Relaxed structures: I4/mmm ZrH2(101) on Fm-3m YH2(111)

12 cells of ZrH2(101) on 10 of YH2(111), with [11-1] along [2-31]; the film is strained by +1.0% and −3.0% in the plane and +0.8% along its normal. The learned potential PET-MAD placed the film on the substrate, for up to three pairs of terminations. DFT then relaxed up to 6 Å on each side of the interface, with the rest of the substrate held and the rest of the film rigid, and the same atoms of each slab alone.

The interface (176 H, 40 Y and 48 Zr atoms), relaxed in r2SCAN+rVV10:
264
Lattice="-1.8355 9.5376 0 -11.013 -6.3584 0 0 0 35.84" pbc="T T F"
H -11.02 -4.236 6.876
H -7.349 -4.236 6.876
H -9.185 -1.057 6.876
H -5.514 -1.057 6.876
H -1.843 -1.057 6.876
H -11.02 2.123 6.876
H -7.349 2.123 6.876
H -3.678 2.122 6.876
H -5.514 5.302 6.876
H -1.843 5.302 6.876
Y -9.186 -3.184 7.805
Y -5.515 -3.184 7.805
Y -11.022 -0.005 7.805
Y -7.351 -0.005 7.805
Y -3.68 -0.005 7.805
Y -0.009 -0.005 7.805
Y -9.186 3.175 7.805
Y -5.515 3.175 7.805
Y -1.844 3.175 7.805
Y -3.68 6.354 7.805
H -9.192 -5.302 8.485
H -11.027 -2.123 8.485
H -7.356 -2.123 8.485
H -3.685 -2.123 8.485
H -9.192 1.056 8.485
H -5.521 1.056 8.485
H -1.85 1.056 8.485
H -7.356 4.236 8.485
H -3.685 4.236 8.485
H -1.85 7.415 8.485
H -9.186 -3.181 9.999
H -5.515 -3.181 9.999
H -11.022 -0.002 9.999
H -7.351 -0.002 9.999
H -3.68 -0.002 9.999
H -0.009 -0.002 9.999
H -9.186 3.178 9.999
H -5.515 3.178 9.999
H -1.844 3.178 9.999
H -3.68 6.357 9.999
Y -9.186 -5.302 10.772
Y -11.022 -2.122 10.772
Y -7.351 -2.123 10.772
Y -3.68 -2.122 10.772
Y -9.186 1.057 10.772
Y -5.515 1.057 10.772
Y -1.844 1.057 10.772
Y -7.351 4.236 10.772
Y -3.68 4.236 10.772
Y -1.844 7.415 10.772
H -11.021 -4.24 11.516
H -7.35 -4.24 11.516
H -9.185 -1.061 11.516
H -5.514 -1.061 11.516
H -1.843 -1.061 11.516
H -11.021 2.118 11.516
H -7.35 2.118 11.516
H -3.679 2.118 11.516
H -5.514 5.298 11.516
H -1.843 5.298 11.516
H -9.18 -5.295 13
H -11.032 -2.101 13.006
H -7.347 -2.139 13.012
H -5.481 1.025 13.006
H -9.16 1.053 12.998
H -1.841 1.071 13.01
H -7.334 4.227 13.023
H -3.683 4.249 13.015
H -5.497 7.402 13.011
H -1.823 7.429 12.996
Y -11.03 -4.216 13.746
Y -1.814 -1.046 13.736
Y -7.362 -4.248 13.784
Y -9.191 -1.07 13.753
Y -5.506 -1.112 13.773
Y -11.002 2.127 13.756
Y -7.304 2.078 13.774
Y -3.669 2.122 13.751
Y -5.513 5.3 13.834
Y -1.856 5.32 13.764
H -10.988 -6.332 14.48
H -9.206 -3.188 14.53
H -7.341 -0.056 14.487
H -11.017 0.002 14.484
H -3.678 -0.007 14.477
H -9.139 3.154 14.466
H -5.48 3.173 14.541
H -1.864 3.211 14.528
H -3.675 6.395 14.523
H -7.374 6.319 14.576
H -11.181 -4.218 15.874
H -1.753 -0.806 15.876
H -9.276 -1.15 15.991
H -5.542 -1.228 16.047
H -7.166 1.975 16.002
H -3.549 2.027 16.022
H -10.924 2.185 15.997
H -9.224 5.221 16.012
H -1.859 5.411 16.017
H -5.489 5.348 16.108
Y -7.414 -0.156 16.71
Y -3.782 -0.055 16.699
Y -10.982 0.06 16.708
Y -8.973 3.048 16.667
Y -12.699 3.253 16.725
Y -3.562 6.652 16.733
Y -9.389 -3.255 16.803
Y -5.309 3.1 16.782
Y -1.912 3.356 16.827
Y -7.491 6.199 16.828
H -9.12 0.982 17.532
H -7.674 -2.203 17.583
H -11.238 -1.905 17.601
H -5.618 0.687 17.572
H -7.121 3.927 17.625
H -10.431 4.285 17.64
H -3.734 4.655 17.579
H -1.605 7.63 17.578
H -11.043 -4.437 17.785
H -2.251 -0.978 17.757
H -4.443 -1.189 18.871
H -7.629 -0.315 18.934
H -10.93 0.237 18.941
H -1.881 1.079 18.873
H -8.516 2.822 18.905
H -11.761 3.38 18.928
H -5.8 5.16 18.92
H -6.875 -3.569 18.959
H -10.094 -2.891 19.028
H -5.159 2.156 18.965
H -2.384 4.048 18.988
H -3.182 7.203 18.996
Zr -5.752 0.247 19.613
Zr -9.078 0.956 19.615
Zr -9.812 4.195 19.626
Zr -11.036 -4.69 19.742
Zr -8.264 -2.197 19.666
Zr -11.568 -1.617 19.672
Zr -2.529 -0.8 19.674
Zr -12.303 1.55 19.663
Zr -6.628 3.415 19.677
Zr -3.838 5.38 19.675
Zr -3.225 2.331 19.774
Zr -6.921 6.561 19.912
H -6.448 -1.561 20.443
H -9.718 -0.897 20.395
H -0.72 -0.178 20.445
H -7.212 1.538 20.393
H -10.462 2.295 20.378
H -4.667 3.708 20.438
H -1.981 6.072 20.415
H -9.167 -3.961 20.459
H -3.925 0.575 20.458
H -1.37 3.011 20.486
H -7.9 4.774 20.457
H -5.03 6.96 20.469
H -9.159 1.004 21.733
H -11.125 -4.602 21.838
H -8.51 -2.161 21.762
H -11.728 -1.44 21.766
H -2.701 -0.651 21.812
H -5.93 0.222 21.752
H -12.362 1.734 21.764
H -3.339 2.543 21.824
H -6.583 3.375 21.777
H -9.781 4.178 21.759
H -3.921 5.694 21.77
H -5.328 -2.973 21.891
Zr -9.26 -3.987 22.51
Zr -6.675 -1.581 22.525
Zr -9.885 -0.81 22.484
Zr -0.839 -0.065 22.517
Zr -4.058 0.726 22.526
Zr -7.298 1.566 22.489
Zr -10.506 2.36 22.484
Zr -1.454 3.124 22.532
Zr -4.695 3.922 22.512
Zr -7.916 4.734 22.526
Zr -2.066 6.285 22.501
Zr -5.251 7.086 22.55
H -7.415 -3.387 23.234
H -10.622 -2.604 23.231
H -4.803 -1.055 23.235
H -8.044 -0.213 23.225
H -11.24 0.564 23.225
H -2.207 1.329 23.24
H -5.436 2.128 23.222
H -8.66 2.94 23.222
H -11.844 3.745 23.23
H -2.835 4.506 23.229
H -6.052 5.308 23.248
H -3.405 7.683 23.23
H -9.451 -3.859 24.592
H -6.851 -1.474 24.592
H -10.063 -0.68 24.592
H -1.039 0.115 24.592
H -4.251 0.91 24.592
H -7.463 1.705 24.592
H -10.675 2.5 24.592
H -1.65 3.294 24.592
H -4.863 4.089 24.592
H -8.075 4.884 24.592
H -2.262 6.474 24.592
H -5.474 7.268 24.592
Zr -10.19 -5.655 25.294
Zr -7.59 -3.27 25.294
Zr -10.802 -2.475 25.294
Zr -4.989 -0.886 25.294
Zr -8.202 -0.091 25.294
Zr -11.414 0.704 25.294
Zr -2.389 1.499 25.294
Zr -5.601 2.294 25.294
Zr -8.813 3.088 25.294
Zr -3.001 4.678 25.294
Zr -6.213 5.473 25.294
Zr -3.613 7.857 25.294
H -5.739 -2.677 26.068
H -8.951 -1.882 26.068
H -3.139 -0.293 26.068
H -6.351 0.502 26.068
H -9.563 1.297 26.068
H -0.538 2.092 26.068
H -3.751 2.887 26.068
H -6.963 3.681 26.068
H -10.175 4.476 26.068
H -1.15 5.271 26.068
H -4.362 6.066 26.068
H -1.762 8.45 26.068
H -10.388 -5.495 27.43
H -7.788 -3.111 27.43
H -11 -2.316 27.43
H -5.188 -0.726 27.43
H -8.4 0.068 27.43
H -11.612 0.863 27.43
H -2.587 1.658 27.43
H -5.799 2.453 27.43
H -9.012 3.248 27.43
H -3.199 4.837 27.43
H -6.411 5.632 27.43
H -3.811 8.016 27.43
Zr -8.54 -4.899 28.101
Zr -5.94 -2.514 28.101
Zr -9.152 -1.719 28.101
Zr -3.339 -0.13 28.101
Zr -6.551 0.665 28.101
Zr -9.763 1.46 28.101
Zr -0.739 2.255 28.101
Zr -3.951 3.049 28.101
Zr -7.163 3.844 28.101
Zr -1.351 5.434 28.101
Zr -4.563 6.229 28.101
Zr -1.963 8.613 28.101
H -9.855 -3.542 28.985
H -4.043 -1.952 28.985
H -7.255 -1.158 28.985
H -10.467 -0.363 28.985
H -1.442 0.432 28.985
H -4.654 1.227 28.985
H -7.866 2.022 28.985
H -11.079 2.816 28.985
H -2.054 3.611 28.985
H -5.266 4.406 28.985
H -8.478 5.201 28.985
H -2.666 6.79 28.985

The strained slab of I4/mmm ZrH2(101) alone (96 H and 48 Zr atoms), relaxed in r2SCAN+rVV10:
144
Lattice="-1.8355 9.5376 0 -11.013 -6.3584 0 0 0 24" pbc="T T F"
H -6.874 -3.828 6.953
H -10.086 -3.033 6.952
H -4.273 -1.443 6.953
H -7.486 -0.648 6.953
H -10.698 0.146 6.953
H -1.673 0.941 6.953
H -4.885 1.736 6.953
H -8.097 2.531 6.953
H -11.31 3.326 6.953
H -2.285 4.12 6.953
H -5.497 4.915 6.953
H -2.897 7.3 6.953
Zr -10.794 -4.864 7.839
Zr -8.194 -2.479 7.839
Zr -11.406 -1.684 7.839
Zr -2.381 -0.89 7.839
Zr -5.594 -0.095 7.839
Zr -8.806 0.7 7.839
Zr -12.018 1.495 7.839
Zr -2.993 2.289 7.839
Zr -6.205 3.084 7.839
Zr -9.418 3.879 7.839
Zr -3.605 5.469 7.839
Zr -6.817 6.263 7.839
H -8.944 -4.267 8.491
H -6.344 -1.883 8.491
H -9.556 -1.088 8.491
H -0.531 -0.293 8.491
H -3.743 0.501 8.491
H -6.956 1.296 8.491
H -10.168 2.091 8.491
H -1.143 2.886 8.491
H -4.355 3.68 8.491
H -7.567 4.475 8.491
H -1.755 6.065 8.491
H -4.967 6.86 8.491
H -10.991 -4.697 9.848
H -8.391 -2.312 9.848
H -11.603 -1.517 9.849
H -2.578 -0.723 9.848
H -5.79 0.072 9.849
H -9.003 0.867 9.848
H -12.215 1.662 9.848
H -3.19 2.457 9.848
H -6.402 3.251 9.849
H -9.614 4.046 9.848
H -3.802 5.636 9.848
H -7.014 6.43 9.848
Zr -9.153 -4.095 10.607
Zr -6.553 -1.71 10.607
Zr -9.765 -0.915 10.607
Zr -0.74 -0.121 10.607
Zr -3.952 0.674 10.607
Zr -7.164 1.469 10.607
Zr -10.377 2.264 10.607
Zr -1.352 3.058 10.607
Zr -4.564 3.853 10.607
Zr -7.776 4.648 10.607
Zr -1.964 6.238 10.607
Zr -5.176 7.032 10.607
H -7.303 -3.505 11.322
H -10.515 -2.71 11.322
H -4.702 -1.12 11.322
H -7.915 -0.326 11.322
H -11.127 0.469 11.322
H -2.102 1.264 11.322
H -5.314 2.059 11.322
H -8.527 2.854 11.322
H -11.739 3.648 11.322
H -2.714 4.443 11.322
H -5.926 5.238 11.322
H -3.326 7.622 11.322
H -9.378 -3.926 12.671
H -6.778 -1.541 12.671
H -9.99 -0.746 12.671
H -0.965 0.048 12.671
H -4.177 0.843 12.671
H -7.39 1.638 12.671
H -10.602 2.433 12.671
H -1.577 3.228 12.671
H -4.789 4.022 12.671
H -8.002 4.817 12.671
H -2.189 6.407 12.671
H -5.401 7.202 12.671
Zr -10.117 -5.721 13.373
Zr -7.517 -3.337 13.373
Zr -10.729 -2.542 13.373
Zr -4.916 -0.952 13.373
Zr -8.128 -0.158 13.373
Zr -11.341 0.637 13.373
Zr -2.316 1.432 13.373
Zr -5.528 2.227 13.373
Zr -8.74 3.022 13.373
Zr -2.928 4.611 13.373
Zr -6.14 5.406 13.373
Zr -3.54 7.79 13.373
H -5.666 -2.744 14.147
H -8.878 -1.949 14.147
H -3.066 -0.36 14.147
H -6.278 0.435 14.147
H -9.49 1.23 14.147
H -0.465 2.025 14.147
H -3.677 2.82 14.147
H -6.889 3.615 14.147
H -10.102 4.409 14.147
H -1.077 5.204 14.147
H -4.289 5.999 14.147
H -1.689 8.383 14.147
H -10.315 -5.562 15.509
H -7.715 -3.178 15.509
H -10.927 -2.383 15.509
H -5.114 -0.793 15.509
H -8.326 0.002 15.509
H -11.539 0.796 15.509
H -2.514 1.591 15.509
H -5.726 2.386 15.509
H -8.938 3.181 15.509
H -3.126 4.77 15.509
H -6.338 5.565 15.509
H -3.738 7.95 15.509
Zr -5.866 -2.581 16.179
Zr -9.078 -1.786 16.179
Zr -3.266 -0.197 16.179
Zr -6.478 0.598 16.179
Zr -9.69 1.393 16.179
Zr -0.666 2.188 16.179
Zr -3.878 2.983 16.179
Zr -7.09 3.777 16.179
Zr -10.302 4.572 16.179
Zr -1.278 5.367 16.179
Zr -4.49 6.162 16.179
Zr -1.889 8.546 16.179
H -9.782 -3.609 17.064
H -3.969 -2.019 17.064
H -7.181 -1.224 17.064
H -10.394 -0.43 17.064
H -1.369 0.365 17.064
H -4.581 1.16 17.064
H -7.793 1.955 17.064
H -11.005 2.75 17.064
H -1.981 3.544 17.064
H -5.193 4.339 17.064
H -8.405 5.134 17.064
H -2.593 6.724 17.064
